Relaxed structures: I4/mmm In(110) on Fm-3m ThGe(100)

8 cells of In(110) on 5 of ThGe(100), with [001] along [01-3]; the film is strained by +2.7% and +1.7% in the plane and −3.6% along its normal. The learned potential PET-MAD placed the film on the substrate, for up to three pairs of terminations. DFT then relaxed up to 6 Å on each side of the interface, with the rest of the substrate held and the rest of the film rigid, and the same atoms of each slab alone.

The interface (Ge20In40Th20), relaxed in r2SCAN+rVV10:
80
Lattice="4.2951 8.5902 0 -8.5902 4.2951 0 0 0 34.56" pbc="T T F"
Ge -8.583 4.295 6.895
Ge -4.288 4.295 6.895
Ge 0.007 4.295 6.895
Ge -4.288 8.59 6.895
Ge 0.007 8.59 6.895
Th -2.142 2.148 7.064
Th -6.438 6.444 7.064
Th -2.142 6.444 7.064
Th 2.153 6.444 7.064
Th -2.142 10.739 7.064
Th 0.002 0.004 10.014
Ge -2.15 2.153 9.996
Th -4.293 4.299 10.014
Th 0.002 4.299 10.014
Ge -6.445 6.448 9.996
Ge -2.15 6.448 9.996
Ge 2.146 6.448 9.996
Th -4.293 8.595 10.014
Th 0.002 8.595 10.014
Ge -2.149 10.743 9.996
Th -2.146 2.151 13.02
Ge -8.582 4.297 12.992
Ge -4.301 4.3 12.992
Ge 0.003 4.306 12.994
Th -2.157 6.449 13.031
Th 2.159 6.443 13.031
Th -6.439 6.457 13.031
Ge -0.001 8.586 12.991
Th -2.149 10.731 13.031
Ge -4.294 8.594 13.074
Th -8.578 4.304 15.926
Th -4.306 4.292 15.926
Th -0.005 4.31 15.929
Th 0.007 8.581 15.924
Ge -2.147 2.15 16.051
Ge -6.45 6.444 16.118
Ge -2.145 6.437 16.117
Ge 2.147 6.455 16.118
Th -4.293 8.592 16.084
Ge -2.138 10.741 16.119
In 0.092 2.088 18.536
In -4.398 2.207 18.535
In -2.095 4.376 18.535
In 2.085 8.501 18.536
In 1.912 4.994 18.634
In -4.999 6.193 18.637
In -1.886 7.873 18.638
In -3.601 10.986 18.634
In -4.28 8.586 20.471
In -6.434 4.285 20.604
In 0.014 6.432 20.607
In -2.14 2.146 20.91
In 1.162 3.205 21.072
In -3.202 5.44 21.074
In 3.219 7.444 21.074
In -1.136 9.666 21.076
In 0.011 1.068 23.053
In -4.284 3.216 23.053
In -1.063 4.29 23.053
In 2.158 5.364 23.053
In -5.358 6.437 23.053
In -2.137 7.511 23.053
In 1.085 8.585 23.053
In -3.211 10.732 23.053
In -2.136 2.135 25.304
In 1.085 3.209 25.304
In -6.431 4.283 25.304
In -3.21 5.356 25.304
In 0.012 6.43 25.304
In 3.233 7.504 25.304
In -4.283 8.578 25.304
In -1.062 9.652 25.304
In 0.012 1.067 27.577
In -4.283 3.215 27.577
In -1.062 4.289 27.577
In 2.159 5.362 27.577
In -5.357 6.436 27.577
In -2.136 7.51 27.577
In 1.086 8.584 27.577
In -3.209 10.731 27.577

The strained slab of I4/mmm In(110) alone (In40), relaxed in r2SCAN+rVV10:
40
Lattice="4.2951 8.5902 0 -8.5902 4.2951 0 0 0 22.4" pbc="T T F"
In -0.014 1.092 6.795
In -4.325 3.236 6.788
In -1.108 4.31 6.788
In 2.105 5.395 6.791
In -5.394 6.474 6.785
In -2.176 7.54 6.782
In 1.053 8.609 6.794
In -3.247 10.768 6.786
In -2.161 2.155 9.07
In 1.06 3.232 9.071
In -6.45 4.306 9.071
In -3.238 5.38 9.065
In -0.022 6.452 9.07
In 3.209 7.524 9.072
In -4.309 8.604 9.064
In -1.09 9.672 9.067
In 0.008 1.075 11.203
In -4.287 3.223 11.203
In -1.065 4.296 11.203
In 2.156 5.37 11.203
In -5.36 6.444 11.203
In -2.139 7.518 11.203
In 1.082 8.592 11.203
In -3.213 10.739 11.203
In -2.138 2.142 13.454
In 1.083 3.216 13.454
In -6.433 4.289 13.454
In -3.212 5.363 13.454
In 0.01 6.437 13.454
In 3.231 7.511 13.454
In -4.286 8.584 13.454
In -1.064 9.658 13.454
In 0.01 1.074 15.727
In -4.286 3.222 15.727
In -1.064 4.295 15.727
In 2.157 5.369 15.727
In -5.359 6.443 15.727
In -2.138 7.517 15.727
In 1.083 8.59 15.727
In -3.212 10.738 15.727
